Relaxed surfaces of TeBiSAsSe (R3m)

Miller indices refer to the conventional cell with roughly a = 4.0 Å, c = 28.3 Å. A slab's termination, or an adsorbate's site, needn't be the most stable one. Unless it was free, the lattice is the bulk crystal's, which may come from another functional.

A (0001) slab (2 As, 2 Bi, 2 S, 2 Se and 2 Te atoms), relaxed in r2SCAN+rVV10 with the first 4 atoms held:
10
Lattice="3.9892 0 0 -1.9946 3.4548 0 0 0 30.7818" pbc="T T F"
As 0 0 12.53
Se 1.995 1.152 13.878
Te 0 2.303 16.904
Bi 0 0 18.807
Te 0 0 7.233
Bi 1.995 1.152 9.135
S 0 2.303 10.969
S 1.995 1.152 20.633
As 0 2.303 22.204
Se 0 0 23.543

A (11-20) slab (6 As, 6 Bi, 6 S, 6 Se and 6 Te atoms), relaxed in r2SCAN+rVV10 with the first 10 atoms held:
30
Lattice="6.9095 0 0 2.3032 9.6737 0 0 0 24.433" pbc="T T F"
Te 6.91 0.088 11.219
Bi 4.606 1.992 11.219
S 2.303 3.842 11.219
As 6.91 5.388 11.219
Se 4.606 6.736 11.219
Te 3.455 0.088 13.214
Bi 1.152 1.992 13.214
S 5.758 3.842 13.214
As 3.455 5.388 13.214
Se 8.061 6.736 13.214
Te 7.032 0.673 6.611
Bi 4.625 2.29 6.845
S 2.108 4.055 7.301
Se 4.244 7.01 7.44
As 6.232 5.732 7.467
S 5.476 3.936 8.728
Te 3.551 0.409 8.801
As 2.934 5.387 8.907
Bi 1.111 2.072 8.982
Se 7.691 6.85 9.21
Se 4.236 6.85 15.223
Bi 4.566 2.072 15.451
As 6.389 5.387 15.526
Te 7.005 0.409 15.632
S 2.021 3.936 15.705
As 2.777 5.732 16.966
Se 7.699 7.01 16.993
S 5.563 4.055 17.132
Bi 1.17 2.29 17.588
Te 3.577 0.673 17.823

A (01-18) slab (6 As, 6 Bi, 6 S, 6 Se and 6 Te atoms), relaxed in r2SCAN+rVV10 with the first 10 atoms held:
30
Lattice="3.9892 0 0 0 13.3587 0 0 0 28.218" pbc="T T F"
Te 0 8.657 12.234
Bi 1.995 10.83 12.712
S 0 12.964 13.155
As 1.995 1.52 13.387
Se 0 3.29 13.483
Te 1.995 6.275 14.735
Bi 0 8.447 15.214
S 1.995 10.582 15.656
As 0 12.496 15.889
Se 1.995 0.907 15.984
Te 0 0.286 7.163
Bi 1.995 2.496 7.572
S 0 4.552 8.177
As 1.995 6.717 8.561
Se 0 8.276 8.702
Te 1.995 11.164 9.694
S 1.995 2.239 10.13
Bi 0 13.305 10.173
As 0 4.172 10.433
Se 1.995 5.89 10.873
Te 0 3.888 17.773
Bi 1.995 6.099 17.901
S 0 8.404 18.37
As 1.995 10.492 18.526
Se 0 12.229 18.482
As 0 8.152 20.629
Bi 0 3.715 20.738
S 1.995 6.397 20.652
Te 1.995 1.648 20.829
Se 1.995 10.095 20.896

A (01-15) slab (5 As, 5 Bi, 5 S, 5 Se and 5 Te atoms), relaxed in r2SCAN+rVV10 with the first 5 atoms held:
25
Lattice="3.9892 0 0 1.9946 11.2576 0 0 0 26.8926" pbc="T T F"
Se 3.989 10.567 13.167
As 1.995 8.82 13.467
Te 3.989 2.498 13.725
Bi 1.995 4.723 13.709
S 3.989 6.902 13.666
Se 1.993 3.3 7.387
As 3.986 1.748 7.578
Bi 1.993 8.601 7.581
Te 3.988 6.371 7.722
S 3.988 10.791 7.693
Se 3.989 1.462 10.017
As 3.987 10.941 9.952
S 1.994 8.972 10.116
Te 1.993 4.576 10.779
Bi 3.989 6.794 10.771
Se 1.996 9.068 15.945
As 3.99 7.403 16.415
S 1.995 5.397 16.802
Bi 3.99 3.062 16.877
Te 1.995 0.902 17.336
Se 3.99 7.671 18.817
As 1.995 5.728 19.047
S 3.991 4.024 19.474
Bi 1.996 1.522 20.249
Te 1.996 10.812 20.87
